Relaxed structures: SrAuSi

Superlattices of SrAuSi and BaAuSi were built with (0001) interfaces. Each has n planes of Sr and then n of Ba, and n was varied. Indices refer to the conventional cell of the ordered crystal (P-6m2). Each stands free: its atoms and lattice relaxed, so the two kinds of layer share one in-plane lattice. The two pure crystals are given unstrained, in the same structure.

SrAuSi (P-6m2), relaxed in PBEsol (VASP):
{"group": "P-6m2", "cell": {"a": 4.256, "c": 4.577}, "sites": [["Au", "1d", "1/3", "2/3", 0.5], ["Si", "1f", "2/3", "1/3", 0.5], ["Sr", "1a", 0, 0, 0]]}

SrAuSi (P-6m2), relaxed in WC (Quantum ESPRESSO):
{"group": "P-6m2", "cell": {"a": 4.267, "c": 4.568}, "sites": [["Au", "1d", "1/3", "2/3", 0.5], ["Si", "1f", "2/3", "1/3", 0.5], ["Sr", "1a", 0, 0, 0]]}

BaSrAu2Si2 (P-6m2), 1 + 1 superlattice, relaxed in PBEsol (VASP):
{"group": "P-6m2", "cell": {"a": 4.277, "c": 9.489}, "sites": [["Au", "2h", "1/3", "2/3", 0.2623], ["Ba", "1a", 0, 0, 0], ["Si", "2i", "2/3", "1/3", 0.2588], ["Sr", "1b", 0, 0, 0.5]]}

BaSrAu2Si2 (P-6m2), 1 + 1 superlattice, relaxed in WC (Quantum ESPRESSO):
{"group": "P-6m2", "cell": {"a": 4.289, "c": 9.495}, "sites": [["Au", "2h", "1/3", "2/3", 0.2632], ["Ba", "1a", 0, 0, 0], ["Si", "2i", "2/3", "1/3", 0.2591], ["Sr", "1b", 0, 0, 0.5]]}

BaSrAu2Si2 (P-6m2), 2 + 2 superlattice, relaxed in r2SCAN (VASP):
{"group": "P-6m2", "cell": {"a": 4.306, "c": 19.277}, "sites": [["Au", "1c", "1/3", "2/3", 0], ["Au", "1d", "1/3", "2/3", 0.5], ["Au", "2h", "1/3", "2/3", 0.262], ["Ba", "2g", 0, 0, 0.1306], ["Si", "1e", "2/3", "1/3", 0], ["Si", "1f", "2/3", "1/3", 0.5], ["Si", "2i", "2/3", "1/3", 0.2607], ["Sr", "2g", 0, 0, 0.3807]]}

BaSrAu2Si2 (P-6m2), 2 + 2 superlattice, relaxed in PBEsol (VASP):
{"group": "P-6m2", "cell": {"a": 4.276, "c": 18.962}, "sites": [["Au", "1c", "1/3", "2/3", 0], ["Au", "1d", "1/3", "2/3", 0.5], ["Au", "2h", "1/3", "2/3", 0.2615], ["Ba", "2g", 0, 0, 0.1303], ["Si", "1e", "2/3", "1/3", 0], ["Si", "1f", "2/3", "1/3", 0.5], ["Si", "2i", "2/3", "1/3", 0.2601], ["Sr", "2g", 0, 0, 0.3802]]}

BaSrAu2Si2 (P-6m2), 3 + 3 superlattice, relaxed in r2SCAN (VASP):
{"group": "P-6m2", "cell": {"a": 4.308, "c": 28.881}, "sites": [["Au", "2h", "1/3", "2/3", 0.0872], ["Au", "2h", "1/3", "2/3", 0.2619], ["Au", "2h", "1/3", "2/3", 0.4206], ["Ba", "1a", 0, 0, 0], ["Ba", "2g", 0, 0, 0.1744], ["Si", "2i", "2/3", "1/3", 0.0874], ["Si", "2i", "2/3", "1/3", 0.2613], ["Si", "2i", "2/3", "1/3", 0.4206], ["Sr", "1b", 0, 0, 0.5], ["Sr", "2g", 0, 0, 0.341]]}

BaSrAu2Si2 (P-6m2), 3 + 3 superlattice, relaxed in PBEsol (VASP):
{"group": "P-6m2", "cell": {"a": 4.277, "c": 28.426}, "sites": [["Au", "2h", "1/3", "2/3", 0.0869], ["Au", "2h", "1/3", "2/3", 0.2613], ["Au", "2h", "1/3", "2/3", 0.4204], ["Ba", "1a", 0, 0, 0], ["Ba", "2g", 0, 0, 0.174], ["Si", "2i", "2/3", "1/3", 0.0873], ["Si", "2i", "2/3", "1/3", 0.2606], ["Si", "2i", "2/3", "1/3", 0.4203], ["Sr", "1b", 0, 0, 0.5], ["Sr", "2g", 0, 0, 0.3405]]}

BaSrAu2Si2 (P-6m2), 4 + 4 superlattice, relaxed in r2SCAN (VASP):
{"group": "P-6m2", "cell": {"a": 4.309, "c": 38.481}, "sites": [["Au", "1c", "1/3", "2/3", 0], ["Au", "1d", "1/3", "2/3", 0.5], ["Au", "2h", "1/3", "2/3", 0.1309], ["Au", "2h", "1/3", "2/3", 0.262], ["Au", "2h", "1/3", "2/3", 0.381], ["Ba", "2g", 0, 0, 0.0655], ["Ba", "2g", 0, 0, 0.1963], ["Si", "1e", "2/3", "1/3", 0], ["Si", "1f", "2/3", "1/3", 0.5], ["Si", "2i", "2/3", "1/3", 0.1311], ["Si", "2i", "2/3", "1/3", 0.2615], ["Si", "2i", "2/3", "1/3", 0.3811], ["Sr", "2g", 0, 0, 0.3213], ["Sr", "2g", 0, 0, 0.4405]]}

BaSrAu2Si2 (P-6m2), 4 + 4 superlattice, relaxed in PBEsol (VASP):
{"group": "P-6m2", "cell": {"a": 4.278, "c": 37.874}, "sites": [["Au", "1c", "1/3", "2/3", 0], ["Au", "1d", "1/3", "2/3", 0.5], ["Au", "2h", "1/3", "2/3", 0.1305], ["Au", "2h", "1/3", "2/3", 0.2614], ["Au", "2h", "1/3", "2/3", 0.3806], ["Ba", "2g", 0, 0, 0.0653], ["Ba", "2g", 0, 0, 0.1958], ["Si", "1e", "2/3", "1/3", 0], ["Si", "1f", "2/3", "1/3", 0.5], ["Si", "2i", "2/3", "1/3", 0.1307], ["Si", "2i", "2/3", "1/3", 0.2608], ["Si", "2i", "2/3", "1/3", 0.3807], ["Sr", "2g", 0, 0, 0.3207], ["Sr", "2g", 0, 0, 0.4403]]}

BaAuSi (P-6m2), relaxed in r2SCAN (VASP):
{"group": "P-6m2", "cell": {"a": 4.339, "c": 5.0}, "sites": [["Au", "1d", "1/3", "2/3", 0.5], ["Ba", "1a", 0, 0, 0], ["Si", "1f", "2/3", "1/3", 0.5]]}

BaAuSi (P-6m2), relaxed in PBEsol (VASP):
{"group": "P-6m2", "cell": {"a": 4.3, "c": 4.918}, "sites": [["Au", "1d", "1/3", "2/3", 0.5], ["Ba", "1a", 0, 0, 0], ["Si", "1f", "2/3", "1/3", 0.5]]}

BaAuSi (P-6m2), relaxed in WC (Quantum ESPRESSO):
{"group": "P-6m2", "cell": {"a": 4.312, "c": 4.933}, "sites": [["Au", "1d", "1/3", "2/3", 0.5], ["Ba", "1a", 0, 0, 0], ["Si", "1f", "2/3", "1/3", 0.5]]}
